Relaxed crystal structures

Na4Cu6O5 (P31c), relaxed in r2SCAN+U:
{"group": "P31c", "cell": {"a": 7.72, "c": 8.047}, "sites": [["Na", "2a", 0, 0, 0.17], ["Na", "6c", 0.3999, 0.1276, 0.3547], ["Cu", "6c", 0.2855, 0.4582, 0.1898], ["Cu", "6c", 0.2821, 0.4557, 0.5112], ["O", "6c", 0.1968, 0.2638, 0.3492], ["O", "2b", "1/3", "2/3", 0.0404], ["O", "2b", "1/3", "2/3", 0.6596]]}

Rb3Cu7O5 (P-62c), relaxed in r2SCAN+U:
{"group": "P-62c", "cell": {"a": 8.398, "c": 8.945}, "sites": [["Cu", "2b", 0, 0, 0.25], ["Rb", "6h", 0.4163, 0.1314, 0.25], ["Cu", "12i", 0.2749, 0.4625, 0.1096], ["O", "6h", 0.1962, 0.2753, 0.25], ["O", "4f", "1/3", "2/3", 0.9874]]}

Na3Cu7O5 (P-62c), relaxed in r2SCAN+U:
{"group": "P-62c", "cell": {"a": 7.66, "c": 8.288}, "sites": [["Cu", "2b", 0, 0, 0.25], ["Na", "6h", 0.4233, 0.1193, 0.25], ["Cu", "12i", 0.2889, 0.4564, 0.0872], ["O", "6h", 0.2385, 0.2747, 0.25], ["O", "4f", "1/3", "2/3", 0.9432]]}

KCu3O2 (I41/acd), relaxed in r2SCAN+U:
{"group": "I4_1/acd", "origin": 1, "cell": {"a": 13.598, "c": 8.781}, "sites": [["K", "16f", 0.1689, 0.1689, 0.25], ["Cu", "16f", 0.373, 0.373, 0.25], ["Cu", "32g", 0.1351, 0.9902, 0.0026], ["O", "32g", 0.1435, 0.1229, 0.9595]]}

K2Cu4O3 (I4/mmm), relaxed in r2SCAN+U:
{"group": "I4/mmm", "cell": {"a": 9.188, "c": 14.384}, "sites": [["K", "16n", 0, 0.3096, 0.328], ["Cu", "8h", 0.3542, 0.3542, 0], ["Cu", "8i", 0.3067, 0, 0], ["Cu", "16m", 0.1424, 0.1424, 0.1243], ["O", "8j", 0.2186, 0.5, 0], ["O", "16n", 0, 0.286, 0.1339]]}

K5Cu7O6 (Immm), relaxed in HSE06:
{"group": "Immm", "cell": {"a": 9.478, "b": 9.697, "c": 15.273}, "sites": [["K", "4g", 0, 0.3217, 0], ["K", "8m", 0.3091, 0, 0.3266], ["K", "8l", 0, 0.3293, 0.3484], ["Cu", "16o", 0.1341, 0.1376, 0.1506], ["Cu", "4e", 0.2547, 0, 0], ["Cu", "8n", 0.3531, 0.3714, 0], ["O", "8m", 0.2628, 0, 0.1238], ["O", "8l", 0, 0.2689, 0.1748], ["O", "4f", 0.2112, 0.5, 0], ["O", "4h", 0, 0.2452, 0.5]]}

Na5Cu7O6 (Immm), relaxed in HSE06:
{"group": "Immm", "cell": {"a": 8.955, "b": 9.011, "c": 13.355}, "sites": [["Na", "4g", 0, 0.3344, 0], ["Na", "8m", 0.3292, 0, 0.3279], ["Na", "8l", 0, 0.3342, 0.3433], ["Cu", "16o", 0.1451, 0.1491, 0.1582], ["Cu", "4e", 0.2834, 0, 0], ["Cu", "8n", 0.3452, 0.3588, 0], ["O", "8m", 0.2866, 0, 0.1439], ["O", "8l", 0, 0.2919, 0.1735], ["O", "4f", 0.1975, 0.5, 0], ["O", "4h", 0, 0.2694, 0.5]]}

K2Cu4O3 (I-4m2), relaxed in HSEsol:
{"group": "I-4m2", "cell": {"a": 9.579, "c": 13.972}, "sites": [["K", "8i", 0.3269, 0, 0.1568], ["K", "8i", 0.324, 0, 0.5321], ["Cu", "8g", 0.1339, 0.1339, 0], ["Cu", "16j", 0.1456, 0.1282, 0.318], ["Cu", "8i", 0.2449, 0, 0.8374], ["O", "8i", 0.2634, 0, 0.9689], ["O", "8i", 0.2433, 0, 0.7078], ["O", "8i", 0.2811, 0, 0.3435]]}

KCu3O2 (C2/m), relaxed in HSE06:
{"group": "C2/m", "cell": {"a": 11.469, "b": 10.3, "c": 8.795, "beta": 119.92}, "sites": [["K", "4g", 0, 0.181, 0], ["K", "4i", 0.1462, 0, 0.7727], ["Cu", "4h", 0, 0.2472, 0.5], ["Cu", "4i", 0.2342, 0, 0.3642], ["Cu", "8j", 0.105, 0.3711, 0.3419], ["Cu", "8j", 0.1621, 0.3717, 0.7983], ["O", "4i", 0.2068, 0, 0.1356], ["O", "4i", 0.2679, 0, 0.5919], ["O", "8j", 0.03, 0.2469, 0.7274]]}

RbCu3O2 (C2/m), relaxed in HSE06:
{"group": "C2/m", "cell": {"a": 11.992, "b": 10.613, "c": 9.067, "beta": 121.06}, "sites": [["Rb", "4g", 0, 0.1835, 0], ["Rb", "4i", 0.1546, 0, 0.7701], ["Cu", "4h", 0, 0.2533, 0.5], ["Cu", "4i", 0.2439, 0, 0.3689], ["Cu", "8j", 0.0958, 0.375, 0.3434], ["Cu", "8j", 0.1605, 0.3753, 0.7914], ["O", "4i", 0.2137, 0, 0.145], ["O", "4i", 0.2815, 0, 0.5931], ["O", "8j", 0.0335, 0.2538, 0.7233]]}

TlCu3O2 (C2/m), relaxed in r2SCAN+U:
{"group": "C2/m", "cell": {"a": 18.024, "b": 6.784, "c": 6.71, "beta": 109.71}, "sites": [["Tl", "4i", 0.1753, 0, 0.1785], ["Tl", "4i", 0.2458, 0, 0.7531], ["Cu", "4i", 0.3637, 0, 0.1671], ["Cu", "4i", 0.424, 0, 0.7858], ["Cu", "8j", 0.0297, 0.2128, 0.8021], ["Cu", "8j", 0.1025, 0.2265, 0.5266], ["O", "8j", 0.0775, 0.2273, 0.2349], ["O", "8j", 0.1362, 0.2269, 0.8228]]}

TlCu3O2 (I4/mmm), relaxed in r2SCAN+U:
{"group": "I4/mmm", "cell": {"a": 6.718, "c": 17.238}, "sites": [["Tl", "4d", 0, 0.5, 0.25], ["Tl", "4e", 0, 0, 0.1811], ["Cu", "8h", 0.2087, 0.2087, 0], ["Cu", "16n", 0, 0.2857, 0.3935], ["O", "16m", 0.2249, 0.2249, 0.1076]]}

TlCu3O2 (F-43m), relaxed in r2SCAN+U:
{"group": "F-43m", "cell": {"a": 12.04}, "sites": [["Tl", "16e", 0.3763, 0.3763, 0.3763], ["Cu", "48h", 0.1557, 0.1557, 1.0001], ["O", "16e", 0.1563, 0.1563, 0.1563], ["O", "16e", 0.849, 0.849, 0.849]]}
